Tetragonal NaLiSc2S4 from first principles

This crystal was modelled from NaLiSc2Te4 (P4/mmm; itself a randomly generated crystal) by replacing Te by S.

Method
Structure relaxed by PBE in the program Quantum ESPRESSO. Relaxed separately: the machine-learned potential PET-OMAD-S and AM05 (VASP).

Computing times, on virtual CPUs of a shared server
Method | k-points | One run
PBE (Quantum ESPRESSO) | 6×6×6 | 1.9 min on 6 CPUs
AM05 (VASP) | 6×6×6 | not given
PET-OMAD-S | n/a | under 1 s on 1 CPU
One run is the wall time to compute the 8-atom cell from scratch, at fixed geometry with those k-points, plus any analysis of its bands, orbitals and charges, which differs between methods.

The formation energy's elemental references include the S8 molecule.

Structure
The crystal is tetragonal, P4/mmm (No. 123), with a = 5.360 Å, c = 5.123 Å. Its sites are Li 1b (0, 0, 1/2); Na 1d (1/2, 1/2, 1/2); Sc 2f (0, 1/2, 0); S 1c (1/2, 1/2, 0), 2e (0, 1/2, 1/2), 1a (0, 0, 0). Na has 6 S at 2.56 to 2.68 Å; Li has 6 S at 2.56 to 2.68 Å; Sc has 6 S at 2.56 to 2.68 Å.

Properties
Property | PBE | PET-OMAD-S | AM05
Band gap (eV) | 0.11 | n/a | 0.00
Formation energy (eV/atom) | −1.606 | −1.659 | n/a
Volume per atom (Å³) | 18.40 | 17.74 | 17.87
Bulk modulus (GPa) | n/a | 76 | n/a

The PBE gap is so narrow that the bands may be crossed or inverted.

Stability
At 0 K, PET-OMAD-S finds no imaginary vibration in a supercell of 64 atoms.